Relaxed surfaces of Bi3InTe4 (Pm)

Miller indices refer to the conventional cell with roughly a = 7.7 Å, b = 4.5 Å, c = 24.3 Å, beta = 90.5°. A slab's termination, or an adsorbate's site, needn't be the most stable one. Unless it was free, the lattice is the bulk crystal's, which may come from another functional.

A (213) slab (36 Bi, 12 In and 48 Te atoms), relaxed in r2SCAN+rVV10 with the first 37 atoms held:
96
Lattice="11.5495 0 0 -1.7023 26.0891 0 0 0 24.9993" pbc="T T F"
Te 3.218 12.425 10.436
Te -0.05 23.892 10.458
Bi 2.425 25.696 10.587
Bi 5.743 14.492 10.717
Te 6.601 1.683 10.808
Te 8.206 16.308 10.835
In 9.068 3.669 10.99
Te -0.004 5.174 11.016
Bi -0.87 18.999 11.271
Bi 1.606 20.739 11.378
Te 2.418 8.226 11.516
Bi 4.934 9.905 11.651
Te 4.08 23.419 11.812
Te 7.441 11.979 11.912
Bi 6.554 25.225 11.939
Bi 9.876 14.046 12.083
Te 10.735 1.209 12.166
Te 0.803 15.858 12.216
In 1.651 3.205 12.349
Te 4.125 4.72 12.374
Bi 3.259 18.532 12.625
Bi 5.733 20.274 12.73
Te 6.626 7.818 12.988
In 9.062 9.442 13.005
Te -0.079 11.48 13.134
Te 8.203 22.947 13.156
Bi -0.872 24.752 13.284
Bi 2.446 13.547 13.415
Te 3.305 0.739 13.506
Te 4.91 15.363 13.533
In 5.772 2.724 13.688
Te 8.249 4.229 13.714
Bi 7.383 18.054 13.969
Bi 9.859 19.794 14.076
Te 10.671 7.281 14.214
Bi 1.638 8.96 14.349
Te 0.784 22.475 14.51
Te 1.942 10.423 7.152
Bi 10.136 20.153 7.489
Te 3.106 5.798 7.743
Te 6.253 13.382 7.733
Bi 0.637 22.254 7.66
Te 3.212 25.139 7.764
Te 10.287 2.71 7.885
Bi 7.293 0.65 8.101
In 4.415 11.281 8.053
Te 0.021 17.378 8.072
Bi 9.204 15.584 8.156
In 1.007 4.212 8.579
Bi 2.607 20.185 8.597
Te 5.963 9.071 8.958
Te 10.645 13.236 8.973
Te 7.407 24.61 9.007
Bi 8.22 11.182 9.061
Bi 4.843 22.167 9.147
Te 7.517 5.402 9.326
Bi 0.025 0.457 9.398
Bi 1.786 15.224 9.413
Te 4.167 16.853 9.63
Te 2.612 2.099 9.658
In 4.849 4.863 9.69
In 1.127 10.058 9.787
Bi 6.451 19.681 9.852
Bi 9.026 21.258 10.05
Te 10.054 9.015 10.116
Te 7.49 0.216 14.726
Te 4.129 11.116 14.676
Bi 6.621 13.251 14.936
Te 9.086 14.918 14.864
Bi -0.065 17.42 15.002
Bi 3.271 24.266 14.967
Te 0.605 3.509 15.288
In 9.537 2.465 15.5
In 5.564 7.373 15.51
Bi 2.357 19.093 15.485
Te 2.937 6.759 15.81
Te 8.21 10.448 15.783
Bi -0.774 12.199 15.916
Te 4.938 21.59 16
Bi 7.283 23.401 15.977
In 2.49 1.451 16.143
Te 1.611 14.374 16.205
Te 4.678 3.469 16.348
Bi 4.235 16.874 16.305
Te -1.574 25.593 16.392
Bi 6.373 18.982 16.66
Bi 9.688 8.139 16.822
In 6.308 1.386 17.187
Te 7.385 6.333 17.228
Te 0.823 10.098 17.215
Te 9.01 21.387 17.224
Bi -0.256 23.184 17.213
Bi 3.345 12.264 17.289
Te 5.798 13.925 17.634
Te 2.546 25.554 17.608
Te 8.772 2.072 18.156

A (114) slab (36 Bi, 12 In and 48 Te atoms), relaxed in r2SCAN+rVV10 with the first 24 atoms held:
96
Lattice="8.7341 0 0 -0.0717 28.9105 0 0 0 27.5806" pbc="T T F"
Te 2.174 6.65 13.581
Te 6.544 6.666 13.592
Te 4.331 18.883 13.698
Te 8.672 18.864 13.668
Te 4.255 14.326 13.799
Bi 2.146 16.729 13.85
Bi 6.504 16.706 13.83
Bi 4.303 23.898 13.808
Bi 8.671 23.905 13.813
In -0.012 4.774 13.903
In 4.363 4.781 13.912
In 2.16 11.964 13.884
Bi 6.525 11.956 13.878
Te 0.015 14.344 13.896
Bi 0.004 0.073 13.978
Bi 4.368 0.072 13.975
Te 2.192 2.461 13.972
Te 6.549 2.463 13.967
Bi 2.118 21.81 14.001
Bi 6.489 21.815 14.006
Te 4.287 9.925 14.069
Te 2.113 26.836 14.133
Te 6.485 26.835 14.136
Te 0.028 9.978 14.176
Te -0.053 23.067 7.167
Te 4.298 23.058 7.172
Te 4.421 18.336 7.313
Te 8.544 18.278 7.343
Bi 2.152 16.02 7.436
Bi 2.124 21.098 7.375
Bi 6.491 21.085 7.446
Te 4.45 14.055 7.522
Te 2.18 2.084 7.647
Te 6.553 2.083 7.644
Te 8.623 14.016 7.591
Bi 2.11 26.007 7.665
Bi 6.491 26.006 7.658
In 6.516 16.107 7.797
Bi -0.065 28.128 7.804
Bi 4.301 28.124 7.839
Bi -0.002 4.502 7.865
Bi 4.367 4.491 7.874
Te 2.181 6.604 8.056
Te 6.551 6.608 8.077
Bi 8.676 18.64 10.294
Bi 4.31 18.701 10.256
Te 2.1 20.857 10.323
Te 4.34 9.134 10.443
Te -0.006 9.163 10.44
In 4.343 13.858 10.417
Te 6.509 20.877 10.398
Te 2.199 16.343 10.506
Bi 2.181 2.03 10.554
Bi 6.56 2.035 10.551
Bi 8.68 13.933 10.607
Te 6.381 16.328 10.663
Bi 6.484 25.745 10.653
Bi 2.119 25.76 10.659
Te 4.304 28.646 10.737
Te 0.009 4.271 10.758
Te 4.37 4.263 10.765
In 2.155 7.447 10.818
In 6.543 7.475 10.832
Te 6.488 11.928 10.791
Bi 4.294 23.657 10.754
Bi 8.673 23.673 10.76
Te -0.071 28.639 10.757
Te 2.167 11.99 10.915
Bi -0.04 19.449 16.651
Bi 4.326 19.47 16.666
Te 8.693 4.618 16.831
Te 4.277 4.814 16.791
Bi 4.339 14.381 16.769
Te 6.509 16.704 16.805
Te 4.427 0.492 16.926
In 8.635 9.33 16.889
Te 2.104 12.286 16.86
Bi -0.018 14.473 16.891
Te 2.159 16.71 16.868
In 2.229 2.778 16.98
In 6.376 2.885 16.977
Bi 2.135 21.572 16.975
Bi 6.518 21.568 16.985
Te 0.07 0.351 17.105
Bi 4.308 9.801 17.074
Te 6.582 12.26 17.075
Bi 2.164 26.643 17.119
Bi 6.491 26.641 17.115
Te 4.336 24.634 17.359
Te -0.032 24.69 17.365
Te 6.43 7.868 17.647
Te 2.136 7.941 17.711
In 8.677 1.707 19.599
Te 2.436 2.787 19.947
Te 6.18 2.759 19.945
In 4.278 0.31 20.057

A (20-5) slab (36 Bi, 12 In and 48 Te atoms), relaxed in r2SCAN+rVV10 with the first 32 atoms held:
96
Lattice="4.3629 0 0 0 62.0221 0 0 0 26.4908" pbc="T T F"
Bi 0 14.528 11.417
Te 2.181 16.628 11.355
In 2.181 45.53 11.413
Te 0 47.482 11.393
In 2.181 21.668 12.133
In 0 52.664 12.133
Te 0 19.764 12.269
Te 0 23.964 12.316
Te 2.181 50.757 12.259
Te 2.181 54.967 12.324
Bi 2.181 26.344 12.551
Te 0 28.497 12.61
Bi 0 57.351 12.552
Te 2.181 59.503 12.614
Bi 0 0.37 13.238
Bi 2.181 31.374 13.233
Bi 2.181 2.471 13.254
Bi 0 33.474 13.253
Te 0 5.367 13.885
Te 2.181 36.335 13.89
Bi 2.181 7.515 13.963
Bi 0 38.496 13.953
Te 0 9.952 14.142
Te 2.181 40.821 14.219
In 2.181 12.219 14.416
Te 0 14.172 14.397
Bi 0 43.24 14.421
Te 2.181 45.339 14.359
In 0 19.353 15.137
In 2.181 50.379 15.137
Te 2.181 17.446 15.263
Te 0 48.475 15.273
Bi 0 5.089 7.355
Bi 2.181 7.194 7.514
Te 0 10.195 7.774
Te 0 18.69 7.835
Te 2.181 40.956 7.962
Te 0 14.65 8.123
Bi 2.181 12.443 8.174
Bi 0 43.234 8.2
Te 2.181 45.417 8.387
Bi 0 48.1 8.516
Te 2.181 50.071 8.482
In 2.181 17.147 8.577
Te 2.181 22.134 9.151
Te 0 53.169 9.176
Te 0 57.208 9.28
Te 2.181 26.23 9.45
In 0 24.034 9.496
In 2.181 55.102 9.478
Te 2.181 30.931 9.593
Bi 2.181 59.801 9.562
Te 0 61.779 9.574
Bi 0 28.939 9.684
Bi 2.181 2.556 10.221
Bi 0 4.638 10.328
Bi 0 33.887 10.268
Te 2.181 7.521 10.495
Bi 0 9.69 10.673
Bi 2.181 35.909 10.685
Te 0 38.649 10.899
Bi 2.181 40.759 10.861
Te 2.181 12.046 11.15
Te 0 43.194 11.153
Te 2.181 21.838 15.36
Te 0 52.742 15.375
Te 0 57.257 15.629
Bi 2.181 55.133 15.665
Bi 0 24.159 15.775
Te 2.181 26.402 15.841
Bi 2.181 59.989 15.78
Bi 0 29.312 16.135
Bi 0 62.009 16.238
Bi 2.181 31.392 16.26
Bi 0 4.871 16.81
Te 2.181 2.852 16.859
Te 2.181 7.461 16.933
Te 0 34.161 17.027
Bi 2.181 36.133 16.971
Bi 0 9.878 17.138
In 2.181 40.791 17.071
Te 2.181 11.977 17.319
Te 0 38.731 17.299
Te 0 42.793 17.418
In 2.181 16.587 17.892
In 0 47.826 17.981
Te 0 19.436 18.119
Te 2.181 50.464 18.152
Bi 2.181 21.565 18.346
Bi 0 52.692 18.338
Te 2.181 54.943 18.573
Te 0 23.854 18.671
Bi 2.181 26.763 18.819
Te 2.181 46.383 18.869
Te 0 15.336 18.986
Bi 0 28.846 19.103

A (31-1) slab (45 Bi, 15 In and 60 Te atoms), relaxed in r2SCAN+rVV10 with the first 48 atoms held:
120
Lattice="15.1184 0 0 -3.8091 24.7147 0 0 0 27.3272" pbc="T T F"
Te 2.525 2.111 11.581
Te 10.079 2.109 11.571
Bi 0.002 0.087 11.75
Bi 7.56 0.084 11.747
Te 1.23 23.06 11.896
Te 8.793 23.062 11.902
Bi -1.286 20.407 12.131
Bi 6.273 20.399 12.132
Bi 3.751 18.727 12.273
Bi 11.313 18.734 12.277
Te 1.233 16.053 12.506
Te 8.807 16.087 12.529
Bi -1.279 14.308 12.671
Bi 6.285 14.339 12.678
Te 11.281 12.266 12.781
Te 3.795 12.344 12.902
Bi 1.251 10.304 13.035
In 8.812 10.314 13.036
Te -1.301 8.676 13.12
Te 6.321 8.786 13.219
Te 11.338 5.648 13.452
Te 3.78 5.668 13.452
In 1.261 4.236 13.577
In 8.816 4.224 13.571
Te 6.302 2.297 13.746
Te 13.867 2.299 13.756
Bi 3.782 0.272 13.922
Bi 11.343 0.275 13.925
Te -2.547 23.248 14.071
Te 5.015 23.25 14.077
Bi 2.496 20.587 14.307
Bi 10.055 20.595 14.307
Bi -0.026 18.915 14.449
Bi 7.536 18.922 14.452
Te 12.574 16.241 14.681
Te 5.03 16.275 14.705
Bi 10.062 14.496 14.847
Bi 2.508 14.527 14.853
Te 7.504 12.454 14.956
Te 0.018 12.532 15.077
In 5.034 10.502 15.212
Bi 12.592 10.492 15.211
Te 10.04 8.864 15.296
Te 2.544 8.974 15.395
Te 7.561 5.836 15.627
Te 0.003 5.856 15.628
In 5.039 4.412 15.746
In 12.602 4.424 15.753
Te 1.338 22.705 7.534
Te 9.881 2.305 7.571
Bi 3.736 24.55 7.683
Te 8.785 15.662 8.121
Bi -1.531 20.362 8.129
Te -1.07 8.876 8.323
Bi 11.518 18.16 8.308
Te 3.3 11.736 8.431
Bi 6.4 14.047 8.509
Te 11.68 5.907 9.135
In 1.196 10.07 9.312
Bi 11.453 0.531 9.434
Te 6.188 1.736 9.437
Te -2.683 22.786 9.483
Bi -0.037 24.36 9.483
In 9.432 4.23 9.576
Te 5.142 23.015 9.72
Te 13.868 2.197 9.759
Bi 9.872 20.075 9.971
Bi 0.131 18.753 10.08
Te 12.624 16.045 10.154
Te 4.887 15.788 10.301
Bi 2.429 20.733 10.281
Bi 10.129 14.371 10.441
Bi 7.572 18.198 10.435
Te 7.581 12.334 10.532
Bi 2.418 13.695 10.536
In 12.387 8.565 10.562
Te 9.649 8.901 10.749
Te -0.215 12.204 10.727
Bi 5.048 10.157 10.929
Te 7.404 5.498 11.07
Te 2.627 8.397 11.113
In 12.912 4.511 11.254
Te 0.315 5.632 11.336
In 5.064 3.814 11.675
Te 2.565 2.366 15.682
Bi 0.033 0.68 15.898
Te 10.232 2.388 16.029
Bi 6.232 21.068 16.168
Bi 7.512 0.172 16.254
Bi 11.4 18.648 16.311
Te 8.85 23.5 16.321
Bi -1.426 20.612 16.503
Te 1.238 23.285 16.546
Bi 3.904 19.25 16.631
Te 8.657 16.432 16.877
Bi 6.262 14.362 17.039
Te 3.738 12.567 17.085
Te 1.31 16.696 17.103
Te 11.308 12.917 17.23
Bi -1.196 15.088 17.15
Bi 8.738 10.784 17.344
Te 6.27 9.04 17.547
In 1.005 9.705 17.574
Te 13.478 9.157 17.676
Te 11.107 5.922 17.809
In 1.297 4.815 17.947
Bi 11.313 0.664 18.119
In 8.472 4.169 18.064
Te 4.042 5.073 18.239
Te 14.431 2.608 18.373
Bi 2.337 21.182 18.365
Bi 0.17 19.057 18.554
Te 5.076 23.793 18.561
Bi 10.053 14.916 18.948
Te 12.512 16.732 19.052
In 13.257 5.066 19.212
Bi 4.857 10.937 19.258
Te 7.535 12.951 19.345
Te 2.407 9.479 19.897
Te 0.306 6.335 20.155

A (11-1) slab (27 Bi, 9 In and 36 Te atoms), relaxed in r2SCAN+rVV10 with the first 24 atoms held:
72
Lattice="8.7341 0 0 -2.2346 24.9065 0 0 0 25.4115" pbc="T T F"
Te 2.19 3.041 10.967
Te 6.567 3.043 10.972
Te 2.168 17.104 11.36
Te 6.509 17.07 11.35
Te 0.006 6.575 11.701
Te 4.37 6.555 11.703
Bi -0.039 21.571 11.94
Bi 4.328 21.58 11.939
In 2.176 11.375 12.237
Bi 6.541 11.365 12.237
Bi 0.009 1.221 12.518
Bi 4.379 1.224 12.52
Bi 4.341 15.528 12.868
Bi -0.017 15.558 12.868
In 2.184 5.331 13.161
In 6.559 5.344 13.164
Bi 2.147 20.109 13.438
Bi 6.51 20.102 13.436
Te 4.303 9.939 13.696
Te 0.045 10.048 13.743
Te -0.036 24.593 14.029
Te 4.325 24.591 14.026
Te 2.092 13.691 14.382
Te 6.586 13.768 14.445
Te 0.003 3.101 7.442
Te 4.374 3.124 7.475
Te -0.065 16.67 7.53
Te 4.345 16.663 7.493
Te 2.161 6.76 7.681
Te 6.563 6.768 7.715
Bi 2.142 21.746 8.264
Bi 6.511 21.755 8.363
In 4.425 11.084 8.52
Bi 2.193 1.342 8.638
Bi 6.55 1.347 8.643
Bi 0.041 10.696 8.777
In 0.009 5.55 8.967
In 4.345 5.602 8.971
Bi 6.491 15.316 8.97
Bi 2.168 15.355 8.959
Bi -0.037 19.927 9.427
Bi 4.325 19.939 9.426
Te 2.135 24.134 9.982
Te 6.54 9.319 10.082
Te 2.28 9.457 10.133
Te 6.51 24.21 10.087
Te 0.05 13.063 10.538
Te 4.225 13.308 10.796
Te 4.364 3.505 14.47
Te 0 3.578 14.661
Te -0.033 17.559 15.158
Te 6.308 7.28 15.345
Te 4.325 17.613 15.324
Te 2.452 7.231 15.375
In 0.001 6.186 15.902
Bi 2.16 21.781 15.944
Bi 6.497 21.785 15.931
Bi 4.337 11.69 16.263
Bi 2.211 1.464 16.39
Bi 6.535 1.463 16.389
In -0.042 11.315 16.393
Bi 2.158 15.506 16.713
Bi 6.525 15.572 16.772
In 4.41 5.434 17.012
Bi -0.039 19.98 16.969
Bi 4.332 19.952 17.098
Te 6.427 10.232 17.665
Te 2.233 10.251 17.666
Te 0.002 0.201 17.86
Te 4.375 0.168 17.88
Te -0.04 13.795 17.959
Te 4.311 14.17 18.253

A (10-1) slab (36 Bi, 12 In and 48 Te atoms), relaxed in r2SCAN+rVV10 with the first 40 atoms held:
96
Lattice="8.7259 0 0 0 25.7405 0 0 0 28.9992" pbc="T T F"
Te 2.181 8.644 11.611
Te 6.544 8.644 11.611
Bi 0 5.741 12.016
Bi 4.363 5.741 12.016
Te 2.181 19.377 12.272
Te 6.544 19.377 12.272
Te 0 16.006 12.608
Te 4.363 16.006 12.608
Bi 2.181 3.767 12.732
Bi 6.544 3.767 12.732
Te 0 0.854 13.156
Te 4.363 0.854 13.156
In 2.181 14.184 13.31
In 6.544 14.184 13.31
Te 0 11.965 13.847
Te 4.363 11.965 13.847
Bi 2.181 24.557 13.855
Bi 6.544 24.557 13.855
Bi 2.181 9.619 14.531
Bi 6.544 9.619 14.531
Te 0 22.245 14.468
Te 4.363 22.245 14.468
In 2.181 20.03 15.1
In 6.544 20.03 15.1
Te 0 7.58 15.211
Te 4.363 7.58 15.211
Bi 2.181 4.646 15.633
Bi 6.544 4.646 15.633
Te 0 18.294 15.895
Te 4.363 18.294 15.895
Te 2.181 15.037 16.136
Te 6.544 15.037 16.136
Bi 0 2.673 16.354
Bi 4.363 2.673 16.354
Te 2.181 25.488 16.781
Te 6.544 25.488 16.781
Bi 0 13.092 16.929
Bi 4.363 13.092 16.929
Te 2.181 10.755 17.587
Te 6.544 10.755 17.587
Te 0.005 24.383 7.271
Te 4.358 24.383 7.271
Bi 6.544 11.863 7.531
Te 0.082 10.12 7.895
Te 4.281 10.12 7.895
In 2.181 22.608 8.149
In 6.544 22.618 8.146
Te 4.364 20.524 8.4
Te 8.725 20.524 8.4
Bi 2.181 7.27 8.844
Bi 6.544 7.385 8.865
Te 6.544 17.438 8.944
Te 2.181 17.481 8.959
Bi 4.398 5.218 9.059
Bi 8.691 5.218 9.059
Te 2.181 2.026 9.408
Te 6.544 2.002 9.369
Bi 0.019 15.632 9.673
Bi 4.344 15.632 9.673
Bi 0.001 0.1 9.969
Bi 4.362 0.1 9.969
Te 6.544 12.968 10.275
Te 2.181 13.035 10.521
Bi 0.062 10.819 10.813
Bi 4.301 10.819 10.813
Te 2.181 23.22 11.023
Te 6.544 23.23 11.019
In 4.367 21.008 11.186
In 8.722 21.008 11.186
Bi 0.005 23.35 17.296
Bi 4.358 23.35 17.296
Te 2.181 21.255 17.944
Te 6.544 21.051 18.191
Bi 4.464 8.407 18.277
Bi 8.625 8.407 18.277
In 4.46 18.494 18.669
In 8.629 18.494 18.669
Te 2.181 6.442 19.042
Te 6.544 6.412 18.96
Bi 4.373 3.124 19.354
Bi 8.715 3.124 19.354
Bi 6.544 1.044 19.611
Bi 2.181 1.073 19.645
Te 0.127 13.923 19.822
Te 4.236 13.923 19.822
Te 6.544 17.338 20.063
In 2.181 11.814 20.26
In 6.544 12.106 20.326
Te 2.181 18.173 20.265
Te 0.021 24.005 20.608
Te 4.342 24.005 20.608
Bi 2.181 21.977 20.784
Bi 6.544 22.089 20.945
Te 0.052 9.8 21.157
Te 4.311 9.8 21.157
Bi 2.181 7.869 21.642

A (311) slab (45 Bi, 15 In and 60 Te atoms), relaxed in r2SCAN+rVV10 with the first 52 atoms held:
120
Lattice="15.1184 0 0 3.7453 24.7244 0 0 0 27.1838" pbc="T T F"
Te 2.525 2.109 10.966
Te 10.079 2.109 10.956
Te 2.477 8.497 11.462
Te 10.098 8.589 11.579
Bi 5.028 10.116 11.665
In 12.589 10.125 11.668
Te 15.058 12.092 11.759
Te 7.573 12.147 11.892
Bi 2.498 14.121 12.011
Bi 10.063 14.15 12.023
Te 5.01 15.868 12.155
Te 12.584 15.897 12.184
Bi 7.529 18.541 12.397
Bi 15.09 18.547 12.401
Bi 10.05 20.211 12.552
Bi 17.609 20.22 12.553
Te 5.007 22.873 12.788
Te 12.57 22.874 12.794
Bi 7.528 24.611 12.947
Bi 15.089 24.613 12.95
Te 6.302 1.911 13.131
Te 13.867 1.911 13.141
In 1.261 3.849 13.305
In 8.816 3.838 13.297
Te 3.78 5.281 13.434
Te 11.338 5.261 13.43
Te 13.818 8.3 13.636
Te 6.321 8.391 13.754
In 8.812 9.928 13.842
Bi 16.37 9.918 13.839
Te 11.281 11.894 13.934
Te 3.795 11.949 14.067
Bi 13.84 13.924 14.186
Bi 6.285 13.952 14.197
Te 16.351 15.67 14.33
Te 8.807 15.7 14.359
Bi 3.751 18.343 14.571
Bi 11.313 18.349 14.576
Bi 6.273 20.014 14.726
Bi 13.832 20.022 14.727
Te 8.793 22.676 14.968
Te 16.349 22.675 14.963
Bi 3.75 24.413 15.122
Bi 11.311 24.415 15.125
Te 2.524 1.713 15.305
Te 10.089 1.713 15.315
In 5.039 3.64 15.471
In 12.602 3.651 15.48
Te 7.561 5.063 15.605
Te 15.122 5.083 15.609
Te 10.04 8.102 15.811
Te 2.544 8.193 15.928
Te 2.52 9.736 6.896
Te 7.079 12.342 7.392
Te 12.552 16.208 7.752
In 4.925 10.604 7.934
Bi 10.169 14.554 7.853
Bi 15.282 18.651 8.375
Te 5.018 23.356 8.418
Te 11.116 5.405 8.646
Bi 17.38 20.813 8.569
Bi 3.609 0.285 8.897
Te 6.397 2.761 8.944
Te 13.623 9.133 9.188
In 16.281 9.814 9.326
Te 6.284 8.565 9.373
Bi 8.779 10.304 9.549
In 8.776 4.266 9.608
Te 11.305 12.505 9.576
Te 3.519 12.418 9.724
Bi 6.223 13.93 9.815
Bi 13.889 14.564 9.83
Te 16.392 16.232 9.82
Te 8.636 15.984 9.899
Bi 3.901 18.906 10.239
Bi 13.64 20.239 10.344
Te 16.289 23 10.414
Bi 11.295 18.377 10.462
Te 8.848 23.138 10.56
Bi 6.227 20.762 10.731
Bi 18.776 24.604 10.715
Bi 7.65 0.389 10.78
In 12.585 4.949 10.951
Te 15.292 5.312 11.066
In 5.193 3.918 11.329
Te 7.494 5.769 11.569
In 4.974 9.437 15.943
Bi 12.567 9.782 16.002
Te 7.496 11.642 16.082
Te 15.102 11.923 16.246
Bi 10.07 13.421 16.321
Bi 15.172 17.78 16.383
Te 12.456 15.457 16.51
Bi 2.574 14.126 16.575
Bi 10.036 20.14 16.678
Te 5.071 15.727 16.787
Bi 7.668 18.311 16.798
Bi 17.47 19.67 16.882
Te 13.875 1.545 17.234
Te 12.652 22.56 17.15
Bi 7.503 24.027 17.321
Te 5.006 22.385 17.367
Bi 15.137 24.493 17.353
In 9.019 3.32 17.479
Te 6.425 1.428 17.626
Te 11.346 5.18 17.641
In 1.289 4.04 17.858
Te 3.966 4.597 17.941
Bi 8.646 9.627 17.907
Te 6.126 8.26 18.181
Te 11.329 11.634 18.346
Bi 13.823 13.575 18.291
Bi 3.946 17.795 18.64
Te 16.276 15.412 18.716
Bi 6.086 19.96 18.785
In 12.647 3.263 19.206
Bi 11.215 24.01 19.27
Te 8.82 22.373 19.384
Te 10.316 1.636 19.628
Te 15.074 3.989 20.297

A (31-1) slab (45 Bi, 15 In and 60 Te atoms), relaxed in r2SCAN+rVV10 with the first 55 atoms held:
120
Lattice="15.1184 0 0 -3.8091 24.7147 0 0 0 27.1802" pbc="T T F"
Te -1.301 8.676 11.249
In 8.812 10.314 11.165
Te 6.321 8.786 11.348
Te 11.338 5.648 11.58
Te 3.78 5.668 11.581
In 1.261 4.236 11.706
In 8.816 4.224 11.699
Te 6.302 2.297 11.875
Te 13.867 2.299 11.885
Bi 3.782 0.272 12.051
Bi 11.343 0.275 12.053
Te -2.547 23.248 12.2
Te 5.015 23.25 12.205
Bi 2.496 20.587 12.436
Bi 10.055 20.595 12.435
Bi -0.026 18.915 12.577
Bi 7.536 18.922 12.58
Te 12.574 16.241 12.81
Te 5.03 16.275 12.833
Bi 2.508 14.527 12.981
Bi 10.062 14.496 12.975
Te 7.504 12.454 13.084
Te 0.018 12.532 13.205
In 5.034 10.502 13.34
Bi 12.592 10.492 13.339
Te 10.04 8.864 13.424
Te 2.544 8.974 13.523
Te 7.561 5.836 13.756
Te 0.003 5.856 13.756
In 5.039 4.412 13.875
In 12.602 4.424 13.881
Te 2.524 2.485 14.05
Te 10.089 2.487 14.06
Bi 0.005 0.46 14.226
Bi 7.566 0.463 14.229
Te 1.238 23.438 14.381
Te 8.794 23.436 14.375
Bi -1.282 20.775 14.611
Bi 6.278 20.783 14.61
Bi 3.758 19.11 14.756
Bi 11.315 19.103 14.752
Te 8.796 16.429 14.985
Te 1.252 16.463 15.008
Bi -1.269 14.715 15.157
Bi 6.285 14.684 15.151
Te 3.727 12.642 15.26
Te 11.359 12.72 15.381
In 1.257 10.69 15.516
Bi 8.815 10.68 15.514
Te 6.263 9.052 15.599
Te -1.233 9.162 15.699
Te 3.784 6.024 15.931
Te 11.344 6.044 15.932
In 1.262 4.6 16.05
In 8.825 4.612 16.057
Te 11.307 4.595 6.9
Te 6.432 2.476 7.675
Te -2.504 22.869 7.822
In 8.863 3.99 8.033
Bi -0.097 24.496 7.959
Te 5.011 15.786 8.405
Bi 9.822 20.477 8.413
Bi 7.732 18.309 8.611
Te -0.476 12.032 8.676
Te 10.029 9.347 8.774
Bi 2.663 14.134 8.799
Te 0.227 5.028 9.173
In 12.638 4.651 9.331
In 12.463 10.416 9.465
Te 2.629 1.899 9.619
Te 7.681 5.977 9.61
Bi 7.669 0.36 9.834
In 5.431 4.174 9.788
Te 8.747 22.959 9.798
Bi 11.282 24.578 9.818
Te 10.072 2.117 9.921
Te 1.343 23.054 10.056
Bi 6.09 20.225 10.251
Bi 11.462 18.891 10.396
Te 1.107 15.93 10.538
Te 8.861 16.182 10.457
Bi -1.343 20.836 10.568
Bi 6.341 14.554 10.75
Bi 3.734 18.427 10.686
Bi -1.273 13.951 10.83
Te 3.816 12.461 10.895
Te 11.061 12.478 10.98
Bi 1.226 10.335 11.243
Bi 11.375 0.941 16.37
Te 14.23 2.371 16.363
Te 6.381 2.632 16.397
Bi 3.766 0.432 16.498
Bi 2.496 21.262 16.49
Bi 7.642 18.881 16.635
Te 5.15 23.757 16.594
Bi 9.94 20.836 16.794
Te -2.529 23.515 16.831
Bi 0.146 19.466 16.936
Te 4.957 16.627 17.132
Te 0.034 12.824 17.349
Bi 2.52 14.571 17.336
Te -2.48 16.918 17.397
In 12.21 10.449 17.525
Bi 10.138 15.308 17.469
Bi 4.946 10.956 17.64
Te 7.526 13.082 17.553
In 12.741 4.443 17.751
Te 2.421 9.252 17.85
Te 9.751 9.265 17.867
Bi 7.494 0.864 18.405
Te 10.4 2.965 18.447
Te 0.019 5.612 18.414
Bi -1.421 21.419 18.636
Te 1.314 23.927 18.799
Bi 11.525 19.287 18.855
Bi 6.27 15.097 19.251
Te 8.734 16.954 19.354
Bi 0.982 11.183 19.567
Te 3.755 13.162 19.654
Te 13.395 10.241 20.004

A (211) slab (36 Bi, 12 In and 48 Te atoms), relaxed in r2SCAN+rVV10 with the first 40 atoms held:
96
Lattice="11.5495 0 0 3.2545 24.7938 0 0 0 27.0526" pbc="T T F"
Te 4.08 23.425 11.128
Te 5.714 8.866 11.307
Bi 13.156 20.714 11.288
Te 3.292 5.778 11.483
Bi 10.679 18.992 11.562
Te 8.206 16.271 11.722
In 0.815 4.304 11.786
Te 9.897 2.326 12.04
Bi 5.743 14.473 12.002
Te 3.218 12.394 12.177
Bi 7.423 0.252 12.275
In 12.359 10.376 12.495
Te 8.203 23.256 12.543
Bi 5.733 20.555 12.709
Te 9.923 8.788 12.832
Te 7.421 5.631 12.907
Bi 3.259 18.831 12.985
In 4.947 4.147 13.213
Te 12.352 16.132 13.167
Bi 9.876 14.334 13.432
Te 2.482 2.159 13.468
Bi 11.552 0.086 13.697
Te 7.441 12.28 13.715
Bi 4.934 10.199 13.912
Te 12.334 23.089 13.967
Te 2.418 8.53 14.145
Bi 9.859 20.379 14.127
Te 11.546 5.443 14.322
Bi 7.383 18.657 14.401
In 9.068 3.969 14.624
Te 4.91 15.936 14.56
Bi 2.446 14.138 14.841
Te 6.601 1.991 14.878
Te 11.471 12.059 15.016
Bi 7.382 24.71 15.114
In 9.062 10.041 15.334
Te 4.906 22.921 15.381
Bi 13.986 20.22 15.547
Te 4.125 5.296 15.746
Te 6.626 8.452 15.671
Te 2.202 5.773 6.706
Te 9.248 3.201 7.989
Bi 6.498 0.738 8.217
In 11.654 4.735 8.173
Te 7.354 23.893 8.22
Te 6.544 6.285 8.288
In 3.966 5.57 8.803
Bi 4.804 21.289 8.842
Te 11.503 16.594 8.853
Bi 2.748 19.14 8.995
Bi 9.233 14.858 9.337
Te 1.691 2.668 9.436
Te 6.219 12.662 9.393
Bi 10.767 0.965 9.468
Te 1.623 9.694 9.728
Te 11.539 23.716 9.654
In 4.132 10.815 9.988
Bi 6.724 19.36 10.114
Bi 9.124 21.149 10.13
In 8.182 4.965 10.189
Te 4.138 16.665 10.18
Te 10.762 6.333 10.282
Te 5.852 2.42 10.533
Bi 13.264 14.987 10.571
Bi 3.343 0.332 10.772
Te 10.669 12.817 10.915
Bi 8.105 10.696 11.184
In 1.809 3.551 15.867
Bi 11.501 18.542 15.862
Te 9.022 16.016 16.241
Te 10.889 1.688 16.364
Bi 6.58 14.267 16.473
Te 4.117 12.037 16.634
Bi 11.434 24.248 16.555
Bi 1.621 9.797 16.903
Bi 4.038 18.031 16.948
Te 9.035 22.543 16.948
Bi 6.406 19.877 16.977
In 5.721 3.493 17.135
Te 10.618 8.117 17.057
Te 8.233 4.65 17.356
Te 13.09 15.511 17.41
Bi 10.693 13.404 17.675
Te 3.439 1.861 17.757
Te 8.199 11.604 17.771
Bi 3.942 24.318 17.801
In 5.533 8.559 18.194
Bi 10.421 20.114 18.187
Te 13.187 22.607 18.258
Bi 8.277 17.982 18.424
Te 2.948 7.983 18.761
Bi 3.244 13.677 18.916
Te 5.678 15.472 18.931
Bi 9.615 9.599 19.37
Te 12.297 11.627 19.366
Te 7.257 8.077 20.217
